PbHf2ZrO7 (P21/m)

PbHf2ZrO7 was built from PbZr3O7 (P21/m; itself a constructed crystal) by replacing 66.7% of the Zr by Hf in an ordered pattern.

r2SCAN: meta-GGA DFT (VASP), gave the structure
HSE06: hybrid DFT (VASP), at the r2SCAN geometry
PBEsol: plane-wave DFT (VASP), relaxed for itself

Computing times, on virtual CPUs of a shared Intel Xeon server
Method | k-points | One run
r2SCAN (VASP) | 3×5×2 | not given
r2SCAN (GPAW) | 3×5×2 | 72 min on 8 CPUs
PBEsol (VASP) | 3×5×2 | not given
LAK (VASP) | 3×5×2 | not given
MGGAC (VASP) | 3×5×2 | not given
r2SCAN50 (VASP) | 2×3×1 | not given
HSE06 (VASP) | 2×3×1 | not given
One run is the wall time to compute the 22-atom cell from scratch, at fixed geometry with those k-points, plus any analysis of its bands, orbitals and charges, which differs between methods.

Spin-orbit coupling is left out of the properties listed below, though the crystal holds Pb.

data_PbHf2ZrO7
_symmetry_space_group_name_H-M 'P21/m'
_symmetry_Int_Tables_number 11
_cell_length_a 7.028
_cell_length_b 3.98
_cell_length_c 11.523
_cell_angle_alpha 90
_cell_angle_beta 98.06
_cell_angle_gamma 90
loop_
_atom_site_label
_atom_site_fract_x
_atom_site_fract_y
_atom_site_fract_z
O1 0.9454 0.25 0.1419
O2 0.1594 0.75 0.5578
O3 0.2449 0.75 0.1052
O4 0.5527 0.25 0.215
O5 0.4711 0.25 0.5692
O6 0.6361 0.75 0.0191
O7 0.2521 0.25 0.3295
Hf1 0.6825 0.25 0.0689
Hf2 0.548 0.25 0.3949
Zr1 0.2338 0.25 0.1563
Pb1 0.01 0.75 0.3686

Band gap (eV): r2SCAN gives 3.56, HSE06 gives 4.30, PBEsol gives 3.03
Formation energy (eV/atom): r2SCAN gives −3.367, PBEsol gives −3.141
Volume per atom (Å³): r2SCAN gives 14.51, PBEsol gives 14.38
Harmonic-mean electron mass (m_e): r2SCAN gives 0.919, PBEsol gives 0.855

In r2SCAN the gap is indirect; the valence edge is mainly O p; the conduction edge is mainly Pb p. r2SCAN50 typically makes a semiconductor's gap 2.2 eV too wide. The hybrid r2SCAN50 in the program VASP disagrees on the band gap, giving 7.00 eV.